Relaxed crystal structures

Li2NiO2 (Immm), relaxed in r2SCAN+rVV10:
{"group": "Immm", "cell": {"a": 2.757, "b": 3.75, "c": 8.813}, "sites": [["Li", "4i", 0, 0, 0.303], ["Ni", "2a", 0, 0, 0], ["O", "4j", 0.5, 0, 0.1429]]}

K2NiO2 (Immm), relaxed in r2SCAN+rVV10:
{"group": "Immm", "cell": {"a": 2.899, "b": 5.894, "c": 8.396}, "sites": [["Ni", "2a", 0, 0, 0], ["O", "4h", 0.5, 0.2082, 0], ["K", "4j", 0.5, 0, 0.3234]]}

K2NiO2 (Immm), no spin, relaxed in r2SCAN+rVV10:
{"group": "Immm", "cell": {"a": 2.9, "b": 5.229, "c": 10.109}, "sites": [["K", "4i", 0, 0, 0.3312], ["Ni", "2a", 0, 0, 0], ["O", "4j", 0.5, 0, 0.121]]}

K2NiO2 (Cmmm), no spin, relaxed in r2SCAN+rVV10:
{"group": "Cmmm", "cell": {"a": 4.804, "b": 10.656, "c": 2.848}, "sites": [["K", "4i", 0, 0.3318, 0], ["Ni", "2a", 0, 0, 0], ["O", "4j", 0, 0.1177, 0.5]]}

Li2BeO2 (Amm2), relaxed in r2SCAN+rVV10:
{"group": "Amm2", "cell": {"a": 2.775, "b": 3.608, "c": 8.815}, "sites": [["Be", "2a", 0, 0, 0], ["O", "2b", 0.5, 0, 0.097], ["O", "2a", 0, 0, 0.8311], ["Li", "2a", 0, 0, 0.2728], ["Li", "2b", 0.5, 0, 0.6973]]}

Be2AsO2 (P3), relaxed in r2SCAN+rVV10:
{"group": "P3", "cell": {"a": 5.365, "c": 11.047}, "sites": [["Be", "1b", "1/3", "2/3", 0], ["Be", "3d", 0.8333, 0.1668, 0.0024], ["O", "1c", "2/3", "1/3", -0.0004], ["O", "3d", 0.1667, 0.8331, -0.0006], ["O", "1b", "1/3", "2/3", 0.2352], ["O", "3d", 0.8334, 0.1669, 0.2309], ["Be", "1c", "2/3", "1/3", 0.228], ["Be", "3d", 0.1666, 0.833, 0.2305], ["As", "3d", 0.2622, 0.0023, 0.5372], ["As", "1a", 0, 0, 0.7168]]}

Be2SbO2 (P21/c), relaxed in r2SCAN+rVV10:
{"group": "P2_1/c", "cell": {"a": 12.5, "b": 5.336, "c": 4.572, "beta": 82.1}, "sites": [["Be", "4e", 0.1061, 0.1251, 0.0431], ["Be", "4e", 0.105, 0.6246, 0.044], ["O", "4e", 0.1063, 0.1251, 0.3775], ["O", "4e", 0.1075, 0.6253, 0.3779], ["Sb", "4e", 0.3895, 0.9275, 0.543]]}
